Relaxed structures from a DFT study of the aqueous cleavage of the Si-H bond of Si(SiH3)(PH2)(OH)-H (a cluster model of silicon with phosphorus) by HF2⁻; 3 further explicit waters

They can include metastable forms and fragments. Learned potentials proposed many of the starting structures.

The reactants' complex (2 F, 14 H, 4 O, 1 P and 2 Si atoms, charge -1, singlet), relaxed in B3LYP-D4 in a continuum of water:
23
pbc="F F F"
O 1.026 0.918 0.56
Si -0.126 2.053 0.928
Si -2.226 1.082 1.356
P -0.42 3.638 -0.666
H 0.358 2.745 2.151
F -1.278 -1.41 -1.878
F -1.335 -2.512 0.123
O 1.125 -0.242 -1.808
O 2.622 -2.295 -0.654
O 0.895 -1.78 1.436
H 1.043 0.531 -0.37
H -2.827 0.54 0.109
H -3.148 2.113 1.907
H -2.114 -0.022 2.345
H -0.645 2.703 -1.713
H 0.964 3.808 -0.942
H -1.32 -1.965 -0.875
H 1.707 -0.991 -1.542
H 0.23 -0.652 -1.898
H 2.042 -2.216 0.145
H 2.443 -3.179 -1.009
H 0.934 -0.812 1.288
H 0.05 -2.054 1.006

The products' complex (2 F, 14 H, 4 O, 1 P and 2 Si atoms, charge -1, singlet), relaxed in B3LYP-D4 in a continuum of water:
23
pbc="F F F"
O -0.248 -1.02 -0.471
Si -0.734 0.493 0.134
Si -2.89 0.739 1.036
P 0.845 2.145 0.205
H -3.083 -1.704 -1.472
F -1.183 0.949 -1.471
F -0.183 -0.025 1.771
O 3.454 -0.009 -0.414
O 1.762 -1.094 -2.327
O 2.371 -1.143 1.947
H 0.084 -1.615 0.219
H -2.875 1.734 2.148
H -3.923 1.196 0.064
H -3.38 -0.541 1.626
H 0.616 2.606 1.525
H 0.126 3.181 -0.442
H 0.982 -1.106 -1.719
H 2.783 -0.791 1.127
H -3.84 -1.629 -1.458
H 1.913 -2.022 -2.562
H 2.934 -0.443 -1.133
H 2.99 0.84 -0.288
H 1.481 -0.74 1.956

An intermediate (2 F, 14 H, 4 O, 1 P and 2 Si atoms, charge -1, singlet), relaxed in B3LYP-D4 in a continuum of water:
23
pbc="F F F"
O -0.931 0.027 -1.763
Si 0.528 0.64 -0.821
Si 1.088 -1.49 0.02
P 1.49 1.414 -2.737
H -0.353 1.566 -0.065
F 1.933 1.362 0.127
F -0.845 -1.824 -3.244
O -1.273 -0.139 2.532
O 0.992 1.46 2.654
O -2.806 -0.353 0.248
H -1.681 -0.116 -1.136
H 1.795 -1.462 1.332
H 2.007 -2.181 -0.934
H -0.094 -2.384 0.177
H 1.157 0.324 -3.581
H 2.815 0.977 -2.476
H 1.642 1.046 3.242
H -0.479 0.449 2.58
H -1.796 0.079 3.317
H -0.875 -0.994 -2.575
H 1.418 1.459 1.766
H -2.271 -0.225 1.07
H -3.461 0.361 0.264
